Relaxed structures: amorphous SiO2/HfO2 with an oxide layer of 75% Zr and 25% Cs

Each slab has the added oxide between SiO2 below and HfO2 above. Learned potentials melted, quenched and relaxed it. DFT then relaxed only its middle, for up to 12 steps.

A slab (Cs2Hf24O109Si24Zr6), relaxed in r2SCAN:
165
Lattice="10.5 0 0 0 10.5 0 0 0 30" pbc="T T F"
O 7.008 1.477 5.487
O 7.602 4.289 5.52
O 7.91 9.407 5.572
O 3.692 1.853 5.687
O 8.846 6.849 5.745
O 3.615 4.779 5.787
O 2.352 7.379 5.862
O 5.194 10.15 5.891
O 0.074 8.82 6.095
Si 6.789 10.482 6.131
O 2.514 9.981 6.189
Si 7.038 2.917 6.256
Si 9.007 8.393 6.298
Si 3.836 0.393 6.441
Si 3.943 3.288 6.441
Si 7.943 5.652 6.392
Si 2.973 6.073 6.61
Si 1.629 8.667 6.583
O 6.534 6.389 6.704
O 5.534 3.272 6.797
O 8.116 2.613 7.423
O 1.665 5.462 7.361
O 4.109 6.675 7.616
O 2.869 3.189 7.671
O 8.678 5.124 7.756
O 6.96 10.434 7.752
O 8.649 8.45 7.896
O 3.984 0.674 8.046
O 0.127 3.354 7.975
Si 5.672 6.67 8.036
Si 1.584 4.051 8.139
O 1.655 8.47 8.209
Si 9.042 3.619 8.27
O 6.181 8.06 8.731
Si 7.398 9.168 8.672
O 5.913 5.393 9.004
O 6.128 1.984 9.265
Si 4.652 1.324 9.404
O 1.895 4.291 9.729
O 8.564 3.141 9.772
Si 1.492 8.753 9.755
O 3.701 2.423 10.116
O 7.638 9.618 10.17
O 2.463 9.934 10.249
O 0.023 9.296 10.263
Si 7.153 2.556 10.398
O 4.885 0.146 10.52
O 1.8 7.36 10.508
Si 6.452 5.374 10.557
O 8.034 5.808 10.612
Si 2.634 3.388 10.849
O 6.394 3.821 11.072
Si 3.634 10.034 11.365
O 7.383 1.353 11.505
O 10.467 5.842 11.528
O 5.692 6.394 11.502
O 1.497 2.498 11.567
Si 7.434 10.224 11.643
Si 1.109 6.912 11.894
Si 10.399 9.56 11.862
Si 8.916 5.763 11.963
O 3.928 8.625 11.996
O 3.326 4.196 12.086
O 8.872 9.773 12.346
O 0.586 0.335 12.467
O 3.168 0.635 12.49
O 0.498 8.257 12.611
Si 1.737 1.402 12.726
O 6.55 9.454 12.759
O 8.593 4.54 12.978
O 2.1 6.32 12.977
O 8.608 7.007 12.992
Zr 5.244 7.578 13.073
Si 3.131 5.149 13.4
O 4.483 5.837 13.877
O 1.643 1.964 14.213
Zr 8.322 8.717 14.315
Cs 5.006 1.459 14.606
O 6.72 7.314 14.627
Hf 8.261 5.604 14.67
O 4.371 8.521 14.717
O 2.5 4.498 14.763
O 9.599 9.949 15.073
Zr 0.754 3.133 15.656
O 9.78 4.639 15.746
O 9.18 7.158 15.683
Cs 1.806 9.461 15.833
O 7.188 9.614 15.822
O 7.571 2.167 15.891
O 6.893 5.003 15.9
Zr 5.548 8.309 16.176
Hf 8.633 0.619 16.45
O 10.333 1.675 16.49
Zr 3.019 5.177 16.696
O 1.398 6.274 16.992
O 5.059 3.255 17.122
O 1.979 3.536 17.119
Hf 7.064 3.574 17.143
O 4.626 6.598 17.145
O 4.684 9.876 17.071
Hf 9.876 6.222 17.328
O 8.615 4.755 18.248
O 8.29 0.826 18.374
O 8.916 7.627 18.427
O 3.216 1.166 18.736
O 3.583 4.789 18.828
O 3.234 8.209 18.862
Hf 4.569 2.727 19.004
Hf 4.469 9.944 19.005
Hf 4.661 6.673 19.186
O 5.907 8.457 19.223
O 6.554 3.31 19.262
O 5.667 0.978 19.648
O 6.439 6.081 19.869
O 1.028 6.338 19.883
Hf 7.785 7.944 20.01
O 0.912 9.886 19.969
O 1.039 2.956 20.082
Hf 7.621 1.152 20.155
Hf 7.881 4.649 20.173
Zr 1.87 1.128 20.281
Hf 2.056 4.646 20.291
Hf 1.878 8.159 20.318
O 3.537 2.975 20.747
O 8.341 9.817 20.686
O 8.638 2.826 20.763
O 3.453 6.436 20.8
O 8.8 6.35 20.801
O 3.365 9.906 20.795
O 2.214 1.132 22.39
O 7.464 1.114 22.39
O 2.215 4.626 22.384
O 7.464 4.615 22.384
O 2.214 8.134 22.387
O 7.464 8.118 22.388
O 4.744 1.123 22.583
O 9.994 1.125 22.586
O 4.743 4.623 22.579
O 9.993 4.622 22.585
O 4.743 8.126 22.581
O 9.992 8.127 22.587
Hf 3.628 2.873 22.869
Hf 8.879 2.872 22.871
Hf 3.632 6.374 22.865
Hf 8.881 6.372 22.87
Hf 3.627 9.875 22.872
Hf 8.877 9.874 22.874
Hf 0.964 1.127 23.977
Hf 6.213 1.118 23.974
Hf 0.969 4.625 23.972
Hf 6.216 4.617 23.97
Hf 0.966 8.128 23.974
Hf 6.215 8.118 23.973
O 2.262 2.881 24.345
O 7.508 2.866 24.342
O 2.265 6.378 24.338
O 7.513 6.362 24.343
O 2.26 9.879 24.347
O 7.508 9.863 24.348
O 5.067 2.871 24.397
O 10.319 2.877 24.402
O 5.071 6.371 24.393
O 10.324 6.377 24.397
O 5.066 9.871 24.4
O 10.317 9.88 24.403

A slab (Cs2Hf24O109Si24Zr6), relaxed in r2SCAN:
165
Lattice="10.5 0 0 0 10.5 0 0 0 30" pbc="T T F"
O 0.666 5.363 5.443
O 9.705 2.914 5.525
O 2.442 7.147 5.812
O 4.953 0.424 5.883
O 10.183 0.298 5.952
O 7.594 1.298 5.963
O 0.193 8.203 6.049
O 2.316 9.972 6.05
Si 9.18 1.547 6.301
Si 10.303 4.247 6.258
O 4.221 5.457 6.291
Si 0.956 6.766 6.266
O 5.508 2.968 6.419
O 4.506 8.368 6.511
Si 0.749 9.684 6.515
Si 6.073 1.426 6.565
O 6.653 5.391 6.556
Si 3.874 9.891 6.586
O 9.153 5.271 6.717
Si 3.725 6.947 6.748
Si 5.353 4.503 6.936
O 0.578 3.699 7.58
Si 7.882 5.614 7.562
O 9.308 1.839 7.9
O 0.909 6.389 7.865
O 6.154 0.969 8.131
O 0.769 9.697 8.148
O 7.91 7.113 8.212
O 3.804 10.355 8.15
O 3.369 6.848 8.345
O 5.13 4.514 8.557
Si 10.492 2.656 8.675
O 7.689 4.542 8.783
Si 4.909 0.551 9.1
O 1.204 1.643 9.053
Si 2.011 6.292 9.051
Si 0.843 0.11 9.487
Si 6.315 4.649 9.649
O 4.288 1.851 9.845
O 2.204 4.843 9.779
Si 7.681 7.12 9.83
O 9.904 3.405 9.967
O 9.86 0.166 10.183
O 7.422 8.617 10.235
O 6.41 6.154 10.271
O 1.545 7.276 10.263
O 5.532 10.235 10.326
O 9.002 6.568 10.572
O 1.884 10.178 10.648
O 6.148 3.516 10.774
Si 4.848 2.577 11.178
Si 6.652 9.572 11.266
Si 2.385 4.453 11.359
Si 10.028 3.403 11.579
Si 9.456 0.415 11.74
O 3.712 3.626 11.659
O 1.101 3.642 11.91
Si 1.595 7.108 11.875
O 7.924 10.395 11.963
O 9.488 1.993 12.134
Si 9.194 6.229 12.15
O 2.574 5.844 12.202
O 9.149 4.589 12.259
Si 1.745 9.991 12.281
O 5.275 1.706 12.443
O 0.169 6.753 12.525
O 5.903 8.87 12.492
O 2.146 8.432 12.588
O 0.138 10.196 12.608
O 2.768 0.387 13.107
O 8.075 6.906 13.063
Cs 6.168 4.524 13.732
Zr 4.514 0.761 14.107
Zr 7.115 8.425 14.093
O 6.12 10.245 14.812
O 8.508 9.425 15.066
O 4.508 2.34 15.31
Cs 3.378 7.119 15.4
O 6.406 7.472 15.601
O 1.144 9.444 15.667
O 9.976 6.892 15.805
O 7.389 2.05 15.902
O 3.636 10.439 15.86
Zr 7.351 0.136 16.445
O 10.142 3.504 16.385
Zr 9.918 8.783 16.437
Si 2.23 10.157 16.605
O 6.112 5.108 16.712
O 9.433 0.422 16.941
O 1.86 1.225 17.015
Hf 10.446 5.402 16.976
Hf 7.285 3.572 17.113
O 1.909 5.392 17.121
Zr 4.138 1.815 17.18
Hf 6.796 6.847 17.515
Hf 10.485 1.986 17.551
O 7.911 8.691 17.605
O 8.417 5.292 17.665
O 5.639 0.198 17.753
O 2.488 9.241 17.904
O 3.545 3.438 18.126
O 5.877 2.728 18.154
O 10.385 8.28 18.345
O 5.295 7.765 18.509
O 8.672 2.923 18.605
O 1.121 2.97 18.966
Hf 2.316 4.855 18.979
O 0.149 5.421 19.046
O 1.067 0.25 19.648
O 8.607 0.221 19.563
O 3.776 1.298 19.597
O 4.675 5.221 19.637
O 7.814 6.742 19.567
Hf 1.469 8.732 19.605
Hf 8.819 4.94 19.729
O 2.555 6.813 19.667
Hf 8.555 8.7 19.685
Hf 5.205 10.234 19.678
Hf 4.99 3.171 19.942
Zr 4.515 7.098 20.19
Hf 1.909 1.824 20.33
Hf 8.15 1.927 20.341
O 6.232 1.321 20.36
O 3.513 9.086 20.539
O 6.933 3.813 20.565
O 6.574 9.035 20.595
O 3.054 3.611 20.715
O 9.805 3.521 20.788
O 10.232 8.746 20.751
O 1.42 2.385 22.335
O 4.923 2.383 22.331
O 8.421 2.387 22.33
O 1.429 7.636 22.317
O 4.923 7.634 22.328
O 8.422 7.636 22.321
O 1.428 4.911 22.52
O 4.926 4.91 22.52
O 8.426 4.914 22.518
O 1.426 10.166 22.514
O 4.927 10.162 22.527
O 8.424 10.164 22.521
Hf 3.176 3.795 22.814
Hf 6.676 3.797 22.809
Hf 10.175 3.799 22.815
Hf 3.175 9.048 22.806
Hf 6.676 9.048 22.811
Hf 10.175 9.051 22.8
Hf 1.425 1.13 23.915
Hf 4.926 1.134 23.916
Hf 8.426 1.135 23.914
Hf 1.428 6.388 23.904
Hf 4.927 6.381 23.911
Hf 8.427 6.386 23.906
O 3.175 2.427 24.29
O 6.673 2.428 24.285
O 10.169 2.431 24.292
O 3.178 5.237 24.336
O 6.677 5.235 24.334
O 10.177 5.242 24.334
O 3.17 7.679 24.281
O 6.679 7.677 24.283
O 10.177 7.682 24.271
O 3.172 10.485 24.335
O 6.678 10.485 24.342
O 10.178 10.487 24.331

A slab (Cs2Hf24O109Si24Zr6), relaxed in r2SCAN:
165
Lattice="10.5 0 0 0 10.5 0 0 0 30" pbc="T T F"
O 6.724 8.22 5.349
O 9.567 7.525 5.371
O 1.742 6.793 5.827
O 4.538 7.1 5.87
Si 8.147 7.855 6.139
Si 0.199 6.823 6.349
Si 5.357 8.448 6.288
O 7.968 3.675 6.519
O 10.166 5.298 6.599
Si 3.17 6.574 6.599
O 4.016 9.436 6.63
O 6.979 1.038 6.812
O 5.403 3.307 6.8
O 3.407 5.007 6.851
O 8.493 9.266 6.921
O 7.877 6.436 6.984
Si 6.842 2.643 7.147
Si 8.683 5.002 7.205
O 6.141 8.973 7.645
Si 7.304 10.127 7.633
Si 4.506 4.257 7.766
O 0.11 7.643 7.751
O 3.148 7.397 8.004
Si 3.329 9.028 8.078
O 1.824 9.548 8.328
O 5.345 5.358 8.68
O 6.963 2.756 8.757
O 3.683 3.305 8.777
O 8.854 4.557 8.778
Si 0.592 8.653 8.915
O 7.638 0.006 9.159
O 9.391 1.949 9.405
O 4.172 9.455 9.394
O 10.077 9.801 9.398
Si 8.314 3.216 9.566
Si 9.03 0.403 9.861
O 2.761 5.607 9.941
O 0.89 7.636 10.133
Si 5.812 5.801 10.157
Si 3.498 4.179 10.261
O 5.311 7.29 10.393
O 7.331 5.837 10.562
Si 4.441 8.581 10.731
Si 2.041 6.784 10.85
O 5.021 4.533 10.942
O 7.814 3.208 11.092
O 3.061 7.98 11.313
O 8.878 0.112 11.448
O 2.738 3.665 11.624
O 9.723 5.4 11.622
Si 8.434 6.221 11.758
O 8.485 7.905 11.763
O 5.153 9.493 11.822
O 1.638 6.051 12.219
Si 8.686 9.334 12.469
Zr 6.479 3.229 12.578
O 5.726 1.369 12.712
Si 2.458 4.802 12.843
Cs 10.369 2.298 12.986
Si 5.806 10.296 13.049
O 7.507 5.798 13.109
O 3.838 5.547 13.302
O 7.342 9.786 13.337
O 9.759 9.406 13.657
O 7.758 2.932 13.897
O 1.764 4.155 14.113
Cs 2.195 8.297 14.34
O 5.435 3.924 14.409
O 5.102 9.747 14.412
Si 4.666 5.348 14.691
Si 7.383 6.22 14.688
O 5.779 6.514 14.863
O 8.264 7.5 15.174
Zr 8.736 9.692 15.463
Hf 6.897 2.878 15.744
O 8.175 1.154 15.817
O 7.862 5.104 15.767
O 10.478 0.25 15.916
O 5.493 1.232 15.935
O 3.621 5.565 15.924
Si 5.47 10.065 15.973
O 2.528 0.882 16.095
Hf 1.432 4.37 16.114
O 0.356 6.057 16.13
O 0.027 3.104 16.294
O 6.845 9.496 16.644
Si 1.343 0.098 16.799
O 2.991 3.307 16.856
O 4.338 9.509 16.946
Zr 9.239 6.586 16.973
O 5.555 3.733 17.103
O 9.366 8.674 17.118
O 1.622 9.041 17.184
Hf 9.512 1.805 17.348
Zr 4.012 1.708 17.351
O 7.882 3.011 17.478
Hf 3.899 4.921 17.87
O 0.621 0.658 18.226
O 1.832 4.947 18.247
O 5.669 0.833 18.628
O 8.298 5.529 18.565
Zr 3.18 8.861 18.553
O 8.57 0.265 18.691
O 3.055 0.574 18.674
O 5.593 5.712 18.677
Hf 6.831 4.112 18.783
O 3.468 6.904 18.775
O 10.229 7.147 18.92
Hf 10.182 9.165 18.99
Hf 6.789 9.688 18.951
O 4.431 3.155 19.231
O 9.612 2.655 19.268
O 5.23 8.565 19.666
O 8.265 8.441 19.829
O 1.59 9.187 19.791
Hf 1.715 0.879 20.233
O 1.744 2.833 20.16
Hf 1.607 4.724 20.182
O 6.928 2.833 20.349
Hf 8.768 6.513 20.296
Hf 4.995 6.669 20.333
Zr 8.612 1.522 20.421
Hf 5.157 1.667 20.395
O 6.837 0.239 20.807
O 10.279 0.21 20.82
O 6.873 5.729 20.82
O 10.32 5.318 20.899
O 3.434 5.39 20.857
O 3.548 0.461 21
O 1.647 1.479 22.539
O 5.159 1.48 22.536
O 8.652 1.486 22.536
O 1.656 6.729 22.531
O 5.151 6.731 22.533
O 8.651 6.734 22.53
O 1.653 4.199 22.727
O 5.152 4.201 22.723
O 8.652 4.206 22.731
O 1.65 9.451 22.728
O 5.151 9.453 22.733
O 8.651 9.456 22.727
Hf 3.401 0.065 23.019
Hf 6.901 0.072 23.021
Hf 10.401 0.071 23.02
Hf 3.402 5.317 23.014
Hf 6.901 5.32 23.013
Hf 10.403 5.318 23.014
Hf 1.651 2.732 24.122
Hf 5.153 2.734 24.118
Hf 8.652 2.733 24.122
Hf 1.65 7.979 24.117
Hf 5.151 7.98 24.12
Hf 8.65 7.984 24.115
O 3.404 1.437 24.488
O 6.906 1.439 24.496
O 10.399 1.438 24.497
O 3.402 3.879 24.544
O 6.899 3.882 24.543
O 10.403 3.881 24.545
O 3.402 6.685 24.489
O 6.9 6.688 24.488
O 10.404 6.687 24.485
O 3.398 9.127 24.547
O 6.901 9.129 24.546
O 10.399 9.129 24.544

A slab (Cs2Hf24O109Si24Zr6), relaxed in r2SCAN:
165
Lattice="10.5 0 0 0 10.5 0 0 0 30" pbc="T T F"
O 8.241 4.316 5.397
O 5.349 4.508 5.53
O 0.232 5.026 5.517
O 10.277 2.437 5.919
O 2.716 5.594 5.931
O 0.695 7.567 5.987
Si 9.689 3.949 6.103
Si 6.854 4.629 6.212
O 0.072 10.287 6.165
Si 1.188 6.043 6.334
O 2.595 9.152 6.346
O 8.18 1.117 6.359
Si 3.985 4.705 6.456
O 5.634 1.477 6.579
Si 9.772 1.103 6.717
O 3.477 3.138 6.694
O 6.851 6.189 6.722
Si 0.996 9.025 6.654
O 5.046 8.304 7.159
Si 7.044 1.832 7.274
Si 4.295 1.884 7.391
O 6.988 3.467 7.364
Si 3.743 9.258 7.495
O 3.729 0.395 7.709
O 9.613 4.097 7.73
O 4.532 5.652 7.706
Si 5.669 6.847 7.661
O 0.929 5.877 7.945
O 0.747 9.041 8.264
O 9.845 1.242 8.369
O 7.288 1.22 8.77
O 4.702 2.615 8.776
Si 10.188 5.199 8.769
O 3.22 8.6 8.888
O 8.946 6.193 9.053
O 6.398 7.083 9.086
Si 8.729 1.072 9.526
Si 1.732 8.738 9.534
Si 7.674 6.616 9.945
O 0.33 4.957 10.246
O 8.932 10.13 10.222
O 1.359 7.376 10.307
Si 4.433 2.587 10.366
O 8.978 2.208 10.665
O 2.853 2.838 10.713
O 1.672 9.912 10.652
O 7.995 7.868 10.845
O 5.275 3.872 10.851
O 7.324 5.416 10.961
O 4.841 1.294 11.196
Si 1.014 6.087 11.192
Si 8.174 9.335 11.419
Si 6.124 4.8 11.813
O 2.336 5.471 11.907
O 6.948 10.198 11.889
Si 9.745 2.134 12.096
O 10.488 0.695 12.217
Si 1.343 10.297 12.187
O 0.394 3.238 12.303
O 5.005 5.928 12.335
O 0.056 6.604 12.424
Hf 2.265 2.73 12.545
O 4.219 8.991 12.744
Zr 5.247 0.177 12.826
O 9.039 8.961 12.771
O 2.455 0.761 12.885
Si 3.571 5.392 12.958
O 6.689 4.008 13.087
O 1.093 8.956 13.093
Si 10.266 8.015 13.21
O 8.675 2.312 13.293
O 3.65 3.855 13.392
O 6.959 7.122 13.926
Si 7.914 3.522 14.024
Zr 5.111 7.742 13.987
O 3.426 6.348 14.232
O 5.056 1.57 14.273
O 6.151 9.478 14.448
O 8.777 4.805 14.502
O 9.843 7.539 14.7
O 1.175 3.919 15.004
Zr 7.806 8.523 15.144
Hf 0.117 5.636 15.326
O 8.81 10.371 15.377
O 7.277 3.025 15.464
Zr 5.065 2.639 15.878
Cs 2.097 9.943 15.985
O 3.08 2.475 16.146
O 5.092 4.74 16.067
O 1.584 6.73 16.101
O 4.557 7.784 16.061
Si 1.679 3.225 16.425
Zr 7.445 5.061 16.448
Hf 3.474 6.089 16.399
O 7.209 6.987 16.564
Hf 7.953 0.65 16.873
O 9.568 5.153 16.889
O 7.088 9.407 16.97
O 0.62 2.182 17.068
O 6.01 1.402 17.224
O 1.84 4.536 17.426
Hf 5.657 8.249 17.918
O 6.979 4.327 18.179
O 4.227 6.489 18.245
O 4.307 9.696 18.3
O 9.178 0.282 18.459
O 9.284 3.243 18.743
Hf 0.003 4.843 18.742
O 4.482 3.114 18.798
O 9.794 6.644 19.04
Hf 5.201 0.845 19.107
Zr 0.27 1.725 19.062
Hf 5.335 5.053 19.271
O 6.525 6.99 19.302
O 2.077 1.201 19.43
O 6.482 9.701 19.492
O 1.172 3.554 19.816
Cs 1.802 8.499 19.935
O 6.968 1.6 19.974
Hf 3.062 2.955 20.273
Hf 7.987 3.296 20.322
Hf 8.247 6.631 20.308
Hf 8.185 10.322 20.276
O 6.815 4.872 20.672
O 9.404 4.872 20.748
O 9.012 8.503 20.749
O 4.288 1.394 20.811
O 9.479 1.452 20.783
O 4.03 4.765 20.755
O 2.919 3.161 22.432
O 8.168 3.155 22.432
O 2.918 6.656 22.431
O 8.167 6.658 22.431
O 2.917 10.155 22.43
O 8.167 10.157 22.433
O 0.198 3.156 22.628
O 5.447 3.156 22.63
O 0.196 6.652 22.628
O 5.446 6.658 22.627
O 0.194 10.155 22.628
O 5.447 10.157 22.628
Hf 4.335 1.405 22.913
Hf 9.583 1.406 22.914
Hf 4.333 4.907 22.915
Hf 9.583 4.903 22.915
Hf 4.333 8.407 22.914
Hf 9.582 8.403 22.914
Hf 1.671 3.155 24.018
Hf 6.92 3.155 24.019
Hf 1.67 6.653 24.018
Hf 6.919 6.656 24.017
Hf 1.669 10.154 24.015
Hf 6.921 10.156 24.019
O 0.525 1.406 24.441
O 2.967 1.407 24.383
O 5.775 1.405 24.444
O 8.217 1.409 24.39
O 0.524 4.904 24.445
O 2.966 4.909 24.39
O 5.773 4.907 24.442
O 8.214 4.907 24.387
O 0.526 8.404 24.438
O 2.967 8.405 24.389
O 5.776 8.408 24.441
O 8.218 8.406 24.39

A slab (Cs2Hf24O109Si24Zr6), relaxed in r2SCAN:
165
Lattice="10.5 0 0 0 10.5 0 0 0 30" pbc="T T F"
O 6.974 1.133 5.415
O 1.548 0.157 5.639
O 4.211 0.313 5.596
O 9.504 0.503 5.605
O 8.792 3.213 5.605
Si 8.408 1.641 6.004
O 10.424 8.464 6.133
Si 5.689 0.572 6.266
Si 2.854 0.858 6.311
O 9.564 5.928 6.253
Si 0.152 10.073 6.299
O 3.076 2.492 6.386
O 7.142 5.053 6.532
Si 8.686 4.574 6.55
O 6.045 9.573 6.76
Si 9.586 7.378 7.03
O 4.683 4.481 7.149
O 8.088 7.968 7.129
O 5.433 1.809 7.302
Si 4.251 2.934 7.448
O 8.391 1.663 7.638
Si 5.97 5.375 7.595
O 5.741 6.997 7.675
Si 6.633 8.383 7.673
O 2.651 0.529 7.922
O 0.215 10.229 7.934
O 0.504 2.255 7.977
O 9.149 4.119 8.044
Si 9.465 2.589 8.44
Si 1.196 0.878 8.556
O 10.138 7.206 8.564
O 3.826 2.789 8.988
O 6.43 4.784 9.031
O 6.766 9.087 9.115
O 9.301 2.203 9.998
Si 9.78 6.899 10.138
O 1.174 1.027 10.162
O 2.05 4.277 10.272
O 8.202 7.298 10.306
Si 3.48 3.565 10.367
O 10.209 5.372 10.523
Si 7.309 8.632 10.539
Si 6.144 4.301 10.554
O 6.146 2.67 10.81
O 4.573 4.709 10.764
Si 10.472 1.743 11.017
O 8.019 9.929 11.191
Si 0.873 4.579 11.352
O 10.428 7.756 11.387
O 6.023 8.269 11.449
O 3.615 2.409 11.52
O 7.153 4.954 11.613
O 5.189 0.288 11.688
O 0.396 3.079 11.806
Si 5.15 1.905 11.869
O 10.084 0.669 12.139
O 3.423 8.725 12.129
Si 4.988 9.269 12.166
Si 8.709 10.42 12.579
O 1.413 5.262 12.685
Si 9.858 7.624 12.929
O 8.807 6.372 13.071
Si 7.59 5.279 13.154
O 9.085 9.019 13.318
O 5.449 2.336 13.383
O 7.917 0.915 13.541
Si 3.514 8.376 13.746
O 5.071 8.989 13.798
O 6.349 5.998 13.912
Cs 1.89 1.57 14.038
O 7.903 3.925 13.997
O 0.462 7.459 14.062
O 3.424 6.827 14.209
Zr 1.436 5.798 14.627
Zr 6.941 2.267 14.738
O 2.539 9.224 14.695
Zr 4.872 5.459 15.126
O 0.146 4.423 15.184
O 2.966 4.563 15.397
O 6.262 0.547 15.621
Cs 7.479 8.271 15.622
O 5.311 3.617 15.884
Zr 2.502 8.78 16.642
O 8.299 2.295 16.693
O 4.98 6.478 16.75
O 1.557 6.92 16.694
O 4.454 9.315 16.745
Si 5.298 0.17 16.799
Zr 9.753 3.829 16.781
O 1.55 2.654 16.909
Hf 3.428 3.392 16.963
O 8.568 5.438 17.004
O 1.347 10.253 17.141
O 4.279 1.412 17.156
O 6.209 0.098 18.223
O 0.093 4.84 18.43
O 3.181 5.063 18.361
Zr 1.423 1.249 18.499
O 9.985 2.39 18.631
O 6.705 7.72 18.639
Hf 8.113 1.506 18.687
O 6.519 5.213 18.714
Hf 8.283 6.315 18.722
Hf 1.356 6.444 18.713
O 3.088 7.766 18.663
Hf 4.917 6.438 18.756
O 10.066 7.531 18.768
O 6.428 2.538 18.892
O 3.166 2.606 18.927
O 3.017 0.103 19.244
Hf 4.742 1.27 19.314
O 0.407 0.053 19.746
O 8.306 10.194 19.654
Hf 10.218 3.779 20.225
Hf 6.676 9.048 20.151
Hf 3.052 4.039 20.34
Hf 6.585 3.977 20.299
O 8.501 5.015 20.251
Hf 10.029 8.949 20.257
Hf 3.256 8.979 20.312
O 4.779 5.106 20.438
O 1.413 5.214 20.451
O 8.351 2.505 20.622
O 4.892 7.737 20.592
O 5.062 10.246 20.589
O 1.345 2.593 20.709
O 1.402 7.976 20.656
O 4.852 2.597 20.833
O 8.277 7.822 20.761
O 3.11 3.71 22.389
O 6.621 3.708 22.392
O 10.118 3.709 22.392
O 3.113 8.957 22.384
O 6.622 8.957 22.386
O 10.116 8.958 22.385
O 3.112 1.181 22.584
O 6.618 1.18 22.581
O 10.114 1.181 22.586
O 3.116 6.429 22.584
O 6.614 6.428 22.58
O 10.113 6.429 22.584
Hf 1.363 2.296 22.875
Hf 4.865 2.294 22.868
Hf 8.366 2.298 22.873
Hf 1.363 7.544 22.866
Hf 4.866 7.544 22.869
Hf 8.365 7.546 22.867
Hf 3.113 4.958 23.976
Hf 6.614 4.96 23.975
Hf 10.114 4.959 23.978
Hf 3.113 10.205 23.971
Hf 6.616 10.209 23.971
Hf 10.114 10.206 23.972
O 4.861 3.663 24.34
O 1.367 8.909 24.341
O 4.866 8.912 24.339
O 8.368 8.912 24.342
O 1.363 0.852 24.401
O 4.865 0.853 24.393
O 8.364 0.855 24.4
O 1.366 3.662 24.352
O 8.369 3.663 24.35
O 1.363 6.105 24.399
O 4.866 6.106 24.401
O 8.361 6.107 24.398
